Relaxed structures from a DFT study of trifluoroacetylacetone (enol) adsorbed on bare Ir(111)

They can include metastable forms and reference structures, such as a clean host or a free molecule. Learned potentials proposed many of the starting structures, and made any amorphous part.

A slab (C5F3H5Ir64O2), relaxed in r2SCAN+rVV10 with the first 32 atoms held:
79
Lattice="10.8437 0 0 -5.4218 9.3909 0 0 0 28" pbc="T T F"
Ir 0 1.565 5
Ir 2.711 1.565 5
Ir 5.422 1.565 5
Ir 8.133 1.565 5
Ir -1.355 3.913 5
Ir 1.355 3.913 5
Ir 4.066 3.913 5
Ir 6.777 3.913 5
Ir -2.711 6.261 5
Ir 0 6.261 5
Ir 2.711 6.261 5
Ir 5.422 6.261 5
Ir -4.066 8.608 5
Ir -1.355 8.608 5
Ir 1.355 8.608 5
Ir 4.066 8.608 5
Ir 1.355 0.783 7.213
Ir 4.066 0.783 7.213
Ir 6.777 0.783 7.213
Ir 9.488 0.783 7.213
Ir 0 3.13 7.213
Ir 2.711 3.13 7.213
Ir 5.422 3.13 7.213
Ir 8.133 3.13 7.213
Ir -1.355 5.478 7.213
Ir 1.355 5.478 7.213
Ir 4.066 5.478 7.213
Ir 6.777 5.478 7.213
Ir -2.711 7.826 7.213
Ir 0 7.826 7.213
Ir 2.711 7.826 7.213
Ir 5.422 7.826 7.213
Ir -1.353 2.344 9.382
Ir 1.363 2.342 9.389
Ir 4.073 2.341 9.386
Ir 6.78 2.339 9.39
Ir -2.704 4.704 9.402
Ir 0.001 4.698 9.387
Ir 2.718 4.694 9.387
Ir 5.432 4.699 9.389
Ir -4.044 7.046 9.437
Ir -1.355 7.048 9.41
Ir 1.355 7.042 9.39
Ir 4.079 7.041 9.393
Ir -5.398 9.377 9.421
Ir -2.699 9.386 9.397
Ir -0.009 9.377 9.403
Ir 2.712 9.384 9.392
Ir 2.718 1.605 11.55
Ir 0.045 6.244 11.55
Ir -0.009 1.581 11.556
Ir 5.423 1.562 11.561
Ir 8.132 1.563 11.562
Ir -1.345 3.891 11.554
Ir 1.359 3.912 11.56
Ir 4.073 3.914 11.561
Ir 6.77 3.895 11.556
Ir -2.682 6.213 11.648
Ir 5.404 6.245 11.566
Ir 2.722 6.257 11.563
Ir -4.085 8.638 11.596
Ir 1.353 8.606 11.564
Ir 4.045 8.607 11.562
Ir -1.373 8.609 11.686
C -2.18 8.209 13.601
O -3.528 8.73 13.639
C -2.259 6.702 13.706
H -1.305 6.25 13.977
H -4.098 7.979 14.171
H 8.405 4.168 14.49
C -3.375 6.111 14.461
F 4.02 0.804 14.681
O 6.434 6.762 14.716
H 6.648 4.18 14.829
F -0.154 8.422 14.815
C -1.421 8.859 14.754
C 7.591 4.712 14.967
F -2.007 8.537 15.933
H 7.781 4.77 16.044

A slab (C5F3H5Ir64O2), relaxed in r2SCAN+rVV10 with the first 32 atoms held:
79
Lattice="10.8437 0 0 -5.4218 9.3909 0 0 0 28" pbc="T T F"
Ir 0 1.565 5
Ir 2.711 1.565 5
Ir 5.422 1.565 5
Ir 8.133 1.565 5
Ir -1.355 3.913 5
Ir 1.355 3.913 5
Ir 4.066 3.913 5
Ir 6.777 3.913 5
Ir -2.711 6.261 5
Ir 0 6.261 5
Ir 2.711 6.261 5
Ir 5.422 6.261 5
Ir -4.066 8.608 5
Ir -1.355 8.608 5
Ir 1.355 8.608 5
Ir 4.066 8.608 5
Ir 1.355 0.783 7.213
Ir 4.066 0.783 7.213
Ir 6.777 0.783 7.213
Ir 9.488 0.783 7.213
Ir 0 3.13 7.213
Ir 2.711 3.13 7.213
Ir 5.422 3.13 7.213
Ir 8.133 3.13 7.213
Ir -1.355 5.478 7.213
Ir 1.355 5.478 7.213
Ir 4.066 5.478 7.213
Ir 6.777 5.478 7.213
Ir -2.711 7.826 7.213
Ir 0 7.826 7.213
Ir 2.711 7.826 7.213
Ir 5.422 7.826 7.213
Ir 1.362 2.349 9.394
Ir 4.069 2.345 9.382
Ir 6.788 2.347 9.376
Ir -1.339 2.356 9.388
Ir -2.703 4.707 9.401
Ir -0.002 4.71 9.399
Ir 2.708 4.695 9.388
Ir 5.427 4.693 9.379
Ir -4.053 7.032 9.405
Ir -1.361 7.032 9.415
Ir 1.34 7.033 9.399
Ir 4.069 7.039 9.393
Ir -5.378 9.371 9.429
Ir -2.689 9.37 9.435
Ir -0.002 9.379 9.395
Ir 2.718 9.384 9.378
Ir -1.348 3.881 11.549
Ir 6.768 3.885 11.547
Ir 5.365 6.244 11.54
Ir 1.41 8.628 11.538
Ir 0.002 1.574 11.565
Ir 2.708 1.604 11.559
Ir 5.438 1.592 11.55
Ir 8.14 1.567 11.557
Ir 1.358 3.925 11.568
Ir 4.065 3.905 11.558
Ir 2.7 6.256 11.562
Ir -4.068 8.613 11.617
Ir 4.067 8.616 11.562
Ir -1.289 8.656 11.568
Ir -2.772 6.196 11.735
Ir 0 6.296 11.704
C -0.719 6.961 13.622
O -1.005 8.325 13.564
C -1.972 6.163 13.742
C -3.295 6.712 13.794
O -3.507 8.102 13.837
H -2.574 8.482 13.871
H -1.862 5.158 14.141
H 5.465 6.291 14.132
H 6.55 4.908 14.395
C 6.45 5.987 14.505
F 1.389 7.409 14.64
C 0.257 6.71 14.768
F 0.574 5.409 14.878
H 6.495 6.254 15.567
F -0.307 7.078 15.941

A slab (C5F3H5Ir64O2), relaxed in r2SCAN+rVV10 with the first 32 atoms held:
79
Lattice="10.8437 0 0 -5.4218 9.3909 0 0 0 28" pbc="T T F"
Ir 0 1.565 5
Ir 2.711 1.565 5
Ir 5.422 1.565 5
Ir 8.133 1.565 5
Ir -1.355 3.913 5
Ir 1.355 3.913 5
Ir 4.066 3.913 5
Ir 6.777 3.913 5
Ir -2.711 6.261 5
Ir 0 6.261 5
Ir 2.711 6.261 5
Ir 5.422 6.261 5
Ir -4.066 8.608 5
Ir -1.355 8.608 5
Ir 1.355 8.608 5
Ir 4.066 8.608 5
Ir 1.355 0.783 7.213
Ir 4.066 0.783 7.213
Ir 6.777 0.783 7.213
Ir 9.488 0.783 7.213
Ir 0 3.13 7.213
Ir 2.711 3.13 7.213
Ir 5.422 3.13 7.213
Ir 8.133 3.13 7.213
Ir -1.355 5.478 7.213
Ir 1.355 5.478 7.213
Ir 4.066 5.478 7.213
Ir 6.777 5.478 7.213
Ir -2.711 7.826 7.213
Ir 0 7.826 7.213
Ir 2.711 7.826 7.213
Ir 5.422 7.826 7.213
Ir 1.358 2.348 9.383
Ir 4.075 2.344 9.382
Ir 6.784 2.348 9.389
Ir -1.355 2.357 9.384
Ir -2.696 4.706 9.393
Ir 0.005 4.706 9.401
Ir 2.717 4.695 9.381
Ir 5.436 4.696 9.386
Ir -4.042 7.036 9.397
Ir -1.345 7.029 9.418
Ir 1.344 7.029 9.411
Ir 4.07 7.042 9.394
Ir -5.416 9.385 9.377
Ir -2.695 9.378 9.395
Ir -0.013 9.369 9.43
Ir 2.683 9.373 9.423
Ir 2.705 1.594 11.547
Ir -1.357 3.884 11.547
Ir 2.773 6.245 11.544
Ir -4.117 8.635 11.539
Ir -0.008 1.568 11.554
Ir 5.437 1.597 11.56
Ir 8.136 1.573 11.563
Ir 1.376 3.881 11.55
Ir 4.085 3.905 11.555
Ir 6.783 3.925 11.565
Ir 5.439 6.256 11.558
Ir 1.37 8.615 11.604
Ir 4.066 8.619 11.563
Ir -1.409 8.659 11.577
Ir -2.718 6.298 11.69
Ir 0.075 6.2 11.76
O -1.754 8.334 13.56
C -0.856 6.153 13.722
C -2.081 6.985 13.653
C 0.485 6.682 13.777
O 0.757 8.051 13.916
H -0.155 8.467 13.93
H -0.987 5.148 14.112
F 2.751 6.247 14.38
F 1.347 4.593 14.526
H -4.023 7.309 14.498
C 1.473 5.922 14.644
H 7.447 5.668 14.743
C -3.127 6.724 14.709
H -2.734 7.026 15.687
F 1.253 6.229 15.935

A slab (C5F3H5Ir64O2), relaxed in rev-vdW-DF2 with the first 32 atoms held:
79
Lattice="10.9141 0 0 -5.4571 9.4519 0 0 0 28.182" pbc="T T F"
Ir 0 1.575 5.033
Ir 2.729 1.575 5.033
Ir 5.457 1.575 5.033
Ir 8.186 1.575 5.033
Ir -1.364 3.938 5.033
Ir 1.364 3.938 5.033
Ir 4.092 3.938 5.033
Ir 6.821 3.938 5.033
Ir -2.729 6.302 5.033
Ir 0 6.302 5.033
Ir 2.729 6.302 5.033
Ir 5.457 6.302 5.033
Ir -4.092 8.664 5.033
Ir -1.364 8.664 5.033
Ir 1.364 8.664 5.033
Ir 4.092 8.664 5.033
Ir 1.364 0.788 7.26
Ir 4.092 0.788 7.26
Ir 6.821 0.788 7.26
Ir 9.55 0.788 7.26
Ir 0 3.15 7.26
Ir 2.729 3.15 7.26
Ir 5.457 3.15 7.26
Ir 8.186 3.15 7.26
Ir -1.364 5.514 7.26
Ir 1.364 5.514 7.26
Ir 4.092 5.514 7.26
Ir 6.821 5.514 7.26
Ir -2.729 7.877 7.26
Ir 0 7.877 7.26
Ir 2.729 7.877 7.26
Ir 5.457 7.877 7.26
Ir 1.371 2.359 9.449
Ir 4.098 2.358 9.446
Ir 6.824 2.355 9.45
Ir 9.551 2.359 9.443
Ir 0 4.728 9.447
Ir 2.734 4.725 9.448
Ir 5.466 4.729 9.449
Ir 1.364 7.088 9.45
Ir -2.723 4.736 9.463
Ir -4.071 7.092 9.498
Ir -1.365 7.094 9.473
Ir 4.104 7.087 9.453
Ir -5.434 9.438 9.481
Ir -2.718 9.447 9.459
Ir -0.011 9.438 9.465
Ir 2.728 9.446 9.453
Ir -0.011 1.592 11.631
Ir 2.734 1.617 11.624
Ir 5.456 1.573 11.635
Ir 8.183 1.573 11.637
Ir -1.355 3.917 11.63
Ir 1.366 3.938 11.635
Ir 4.098 3.94 11.636
Ir 6.812 3.922 11.631
Ir 0.044 6.285 11.626
Ir 2.738 6.299 11.638
Ir 5.436 6.286 11.64
Ir 1.36 8.662 11.639
Ir 4.069 8.664 11.637
Ir -2.703 6.254 11.724
Ir -4.115 8.695 11.671
Ir -1.384 8.664 11.761
C -2.197 8.262 13.692
O -3.549 8.79 13.725
C -2.279 6.751 13.793
H -1.316 6.293 14.057
H -4.129 8.028 14.272
H 8.429 4.194 14.575
C -3.39 6.162 14.569
F 4.053 0.803 14.789
O 6.485 6.82 14.83
F -0.157 8.46 14.917
C -1.432 8.909 14.855
H 6.692 4.249 15.056
C 7.658 4.77 15.103
F -2.025 8.582 16.043
H 7.943 4.853 16.166

A slab (C5F3H5Ir64O2), relaxed in vdW-DF2 with the first 32 atoms held:
79
Lattice="11.2731 0 0 -5.6365 9.7628 0 0 0 29.1088" pbc="T T F"
Ir 0 1.627 5.198
Ir 2.818 1.627 5.198
Ir 5.637 1.627 5.198
Ir 8.455 1.627 5.198
Ir -1.409 4.068 5.198
Ir 1.409 4.068 5.198
Ir 4.227 4.068 5.198
Ir 7.045 4.068 5.198
Ir -2.818 6.509 5.198
Ir 0 6.509 5.198
Ir 2.818 6.509 5.198
Ir 5.637 6.509 5.198
Ir -4.227 8.949 5.198
Ir -1.409 8.949 5.198
Ir 1.409 8.949 5.198
Ir 4.227 8.949 5.198
Ir 1.409 0.814 7.499
Ir 4.227 0.814 7.499
Ir 7.045 0.814 7.499
Ir 9.864 0.814 7.499
Ir 0 3.254 7.499
Ir 2.818 3.254 7.499
Ir 5.637 3.254 7.499
Ir 8.455 3.254 7.499
Ir -1.409 5.695 7.499
Ir 1.409 5.695 7.499
Ir 4.227 5.695 7.499
Ir 7.045 5.695 7.499
Ir -2.818 8.136 7.499
Ir 0 8.136 7.499
Ir 2.818 8.136 7.499
Ir 5.637 8.136 7.499
Ir 9.86 2.44 9.746
Ir 1.412 2.438 9.752
Ir 4.231 2.435 9.751
Ir 7.045 2.434 9.755
Ir -2.816 4.9 9.774
Ir -0.004 4.886 9.752
Ir 2.822 4.882 9.752
Ir 5.644 4.887 9.753
Ir -4.203 7.327 9.81
Ir -1.414 7.329 9.783
Ir 1.404 7.325 9.754
Ir 4.237 7.322 9.757
Ir -5.611 9.746 9.794
Ir -0.022 9.744 9.779
Ir -2.807 9.757 9.763
Ir 2.812 9.759 9.757
Ir 5.631 1.625 12.017
Ir 8.45 1.627 12.015
Ir -0.019 1.651 12.01
Ir 2.826 1.679 12
Ir -1.404 4.046 12.008
Ir 1.409 4.068 12.014
Ir 4.232 4.072 12.015
Ir 7.032 4.051 12.011
Ir 0.057 6.488 12.001
Ir 2.829 6.508 12.018
Ir 5.611 6.49 12.019
Ir 1.398 8.948 12.021
Ir -4.267 8.996 12.046
Ir 4.194 8.951 12.017
Ir -2.786 6.452 12.136
Ir -1.437 8.947 12.19
C -2.264 8.507 14.166
O -3.629 9.094 14.198
C -2.372 6.989 14.262
H -1.409 6.542 14.501
H -4.201 8.44 14.736
H -2.461 4.447 15.127
C -3.455 6.389 15.106
F 4.202 0.749 15.264
C -1.486 9.148 15.332
O 6.77 7.006 15.387
F -0.196 8.679 15.388
H 7.1 4.436 15.644
C 8.037 4.994 15.663
F -2.072 8.834 16.548
H -2.931 5.101 16.709
